Computed properties of YCu2PS2 (I4/mmm)

The formula and the starting structure were drawn at random, so another structure may well be more stable.

Structure relaxed by PBEsol in the program VASP. Relaxed separately: the machine-learned potential MACE-MPA-0.

Computing times, on virtual CPUs of a shared server
Method | k-points | One run
PBEsol (VASP) | 10×10×10 | not given
rSCAN (GPAW) | 10×10×10 | 13 min on 8 CPUs
MACE-MPA-0 | n/a | under 1 s on 1 CPU
One run is the wall time to compute the 6-atom cell from scratch, at fixed geometry with those k-points, plus any analysis of its bands, orbitals and charges, which differs between methods.

A machine-learned potential finds that this structure, once disturbed, distorts and gains at least 144 meV per atom. The density of states is a broadened average over interpolated bands, and can be 20% or more from the value at the Fermi level itself. The formation energy's elemental references include orthorhombic P and the S8 molecule.

The crystal is tetragonal, I4/mmm (No. 139), with a = 3.837 Å, c = 16.188 Å. Its sites are P 2a (0, 0, 0); S 4e (0, 0, 0.3292); Cu 4d (0, 1/2, 1/4); Y 2b (0, 0, 1/2).

Property | Method and value
Formation energy (eV/atom) | PBEsol gives −0.543, MACE-MPA-0 gives −0.522
Volume per atom (Å³) | PBEsol gives 19.86, MACE-MPA-0 gives 20.83
Bulk modulus (GPa) | MACE-MPA-0 gives 61
Density of states at E_F (states/eV per atom) | PBEsol gives 0.85
Highest phonon at Γ (cm⁻¹) | MACE-MPA-0 gives 286

It has no band gap in PBEsol, and the states at the Fermi level are mainly Cu d and S p.

At 0 K, local-orbital PBE in the program CP2K finds no imaginary vibration at the zone centre.